Relaxed crystal structures

Cs2LiCr3F12 (R-3m), relaxed in r2SCAN+U:
{"group": "R-3m", "cell": {"a": 7.235, "c": 17.832}, "sites": [["Cs", "6c", 0, 0, 0.3691], ["Li", "3a", 0, 0, 0], ["Cr", "9d", 0.5, 0, 0.5], ["F", "18h", 0.129, 0.871, 0.1868], ["F", "18h", 0.1343, 0.8657, 0.9357]]}

Cr2F5 (Imma), relaxed in r2SCAN+U:
{"group": "Imma", "cell": {"a": 7.248, "b": 10.916, "c": 5.491}, "sites": [["Cr", "4a", 0, 0, 0], ["Cr", "4c", 0.25, 0.25, 0.25], ["F", "4e", 0, 0.25, 1.3655], ["F", "16j", 0.1916, 0.1247, 0.0209]]}

Cs2LiCr3F10 (C2/m), relaxed in r2SCAN+U:
{"group": "C2/m", "cell": {"a": 12.928, "b": 6.185, "c": 7.804, "beta": 126.81}, "sites": [["Cs", "4i", 0.6163, 0, 0.8482], ["Li", "2c", 0, 0, 0.5], ["Cr", "2a", 0, 0, 0], ["Cr", "4f", 0.25, 0.25, 0.5], ["F", "4i", 0.9194, 0, 0.1368], ["F", "8j", 0.1177, 0.2255, 0.1898], ["F", "8j", 0.1203, 0.2295, 0.5423]]}

CsCr2F5 (C2/c), relaxed in r2SCAN+U:
{"group": "C2/c", "cell": {"a": 9.749, "b": 10.867, "c": 6.579, "beta": 129.68}, "sites": [["Cs", "4e", 0, 0.3725, 0.25], ["Cr", "4a", 0, 0, 0], ["Cr", "4c", 0.25, 0.25, 0], ["F", "4e", 0, 0.6847, 0.25], ["F", "8f", 0.1528, 0.1392, 0.1947], ["F", "8f", 0.1943, 0.1081, 0.7657]]}

Cs2LiCr3F10 (P-1), relaxed in r2SCAN+U:
{"group": "P-1", "cell": {"a": 7.326, "b": 6.66, "c": 7.328, "alpha": 94.49, "beta": 119.93, "gamma": 57.26}, "sites": [["Cs", "2i", 0.2651, 0.3514, 0.8746], ["Li", "1b", 0, 0, 0.5], ["Cr", "1a", 0, 0, 0], ["Cr", "1f", 0.5, 0, 0.5], ["Cr", "1h", 0.5, 0.5, 0.5], ["F", "2i", 0.8677, 0.0816, 0.182], ["F", "2i", 0.2319, 0.0913, 0.177], ["F", "2i", 0.2585, 0.6643, 0.1793], ["F", "2i", 0.3267, -0.0819, 0.5827], ["F", "2i", 0.2666, 0.4364, 0.4918]]}

Cr2F5 (C2/m), relaxed in r2SCAN+U:
{"group": "C2/m", "cell": {"a": 10.709, "b": 7.212, "c": 5.763, "beta": 110.62}, "sites": [["Cr", "4e", 0.25, 0.25, 0], ["Cr", "4i", 0.0468, 0, 0.2575], ["F", "4i", 0.3119, 0, 0.0113], ["F", "8j", 0.1697, 0.1908, 0.2386], ["F", "8j", 0.9123, 0.1821, 0.2613]]}

LiCr2F6 (P42/mmc), relaxed in r2SCAN+U:
{"group": "P4_2/mmc", "cell": {"a": 6.486, "c": 5.643}, "sites": [["Li", "2f", 0.5, 0.5, 0.25], ["Cr", "2c", 0, 0.5, 0], ["Cr", "2e", 0, 0, 0.25], ["F", "4m", 0.2951, 0.5, 0], ["F", "8o", 0, 0.2953, 0.2442]]}

Cr2F5 (C2/m), relaxed in r2SCAN+U:
{"group": "C2/m", "cell": {"a": 10.672, "b": 7.205, "c": 6.526, "beta": 127.37}, "sites": [["Cr", "4e", 0.25, 0.25, 0], ["Cr", "4i", 0.1065, 0, 0.2731], ["F", "4i", 0.307, 0, -0.011], ["F", "8j", 0.236, 0.1899, 0.2716], ["F", "8j", 0.9672, 0.1883, 0.2463]]}
